Relaxed crystal structures

ZnGa2GeP4 (I-42m), relaxed in r2SCAN+rVV10:
{"group": "I-42m", "cell": {"a": 5.433, "c": 10.782}, "sites": [["Zn", "2a", 0, 0, 0], ["Ga", "4d", 0, 0.5, 0.25], ["Ge", "2b", 0, 0, 0.5], ["P", "8i", 0.2521, 0.2521, 0.1241]]}

LiGaGe2N4 (I-42m), relaxed in r2SCAN+rVV10:
{"group": "I-42m", "cell": {"a": 4.36, "c": 9.071}, "sites": [["Li", "2a", 0, 0, 0], ["Ge", "4d", 0, 0.5, 0.25], ["Ga", "2b", 0, 0, 0.5], ["N", "8i", 0.2564, 0.2564, 0.1331]]}

LiGaGe2P4 (I-42m), relaxed in r2SCAN+rVV10:
{"group": "I-42m", "cell": {"a": 5.37, "c": 11}, "sites": [["Li", "2a", 0, 0, 0], ["Ge", "4d", 0, 0.5, 0.25], ["Ga", "2b", 0, 0, 0.5], ["P", "8i", 0.2485, 0.2485, 0.1241]]}

BeGa2GeN4 (I-42m), relaxed in r2SCAN+rVV10:
{"group": "I-42m", "cell": {"a": 4.329, "c": 8.728}, "sites": [["Be", "2a", 0, 0, 0], ["Ga", "4d", 0, 0.5, 0.25], ["Ge", "2b", 0, 0, 0.5], ["N", "8i", 0.2427, 0.2427, 0.1158]]}

BeGa2SnN4 (I-42m), relaxed in r2SCAN+rVV10:
{"group": "I-42m", "cell": {"a": 4.455, "c": 8.961}, "sites": [["Be", "2a", 0, 0, 0], ["Ga", "4d", 0, 0.5, 0.25], ["Sn", "2b", 0, 0, 0.5], ["N", "8i", 0.2238, 0.2238, 0.1232]]}

BeGa2GeP4 (I-42m), relaxed in r2SCAN+rVV10:
{"group": "I-42m", "cell": {"a": 5.303, "c": 10.647}, "sites": [["Be", "2a", 0, 0, 0], ["Ga", "4d", 0, 0.5, 0.25], ["Ge", "2b", 0, 0, 0.5], ["P", "8i", 0.2381, 0.2381, 0.119]]}

ZnGa2SiN4 (I-42m), relaxed in r2SCAN+rVV10:
{"group": "I-42m", "cell": {"a": 4.464, "c": 8.605}, "sites": [["Zn", "2a", 0, 0, 0], ["Ga", "4d", 0, 0.5, 0.25], ["Si", "2b", 0, 0, 0.5], ["N", "8i", 0.2768, 0.2768, 0.1204]]}

BeGa2GeN4 (Pc), relaxed in r2SCAN+rVV10:
{"group": "Pn", "cell": {"a": 6.142, "b": 5.305, "c": 5.002, "beta": 90.07}, "sites": [["Be", "2a", 0.25, 0.3286, 0], ["Ga", "2a", 0.75, 0.3407, -0.0013], ["Ga", "2a", 0.0009, 0.833, -0.0007], ["Ge", "2a", 0.4997, 0.8293, 0.0003], ["N", "2a", 0.2431, 0.3236, 0.3541], ["N", "2a", 0.7572, 0.3524, 0.3878], ["N", "2a", 0.986, 0.8357, 0.3883], ["N", "2a", 0.5144, 0.8207, 0.373]]}

BeGa2GeN4 (I-4), relaxed in r2SCAN+rVV10:
{"group": "I-4", "cell": {"a": 4.349, "c": 8.622}, "sites": [["Ga", "2a", 0, 0, 0], ["Ge", "2b", 0, 0, 0.5], ["Ga", "2c", 0, 0.5, 0.25], ["Be", "2d", 0, 0.5, 0.75], ["N", "8g", 0.2731, 0.2419, 0.129]]}
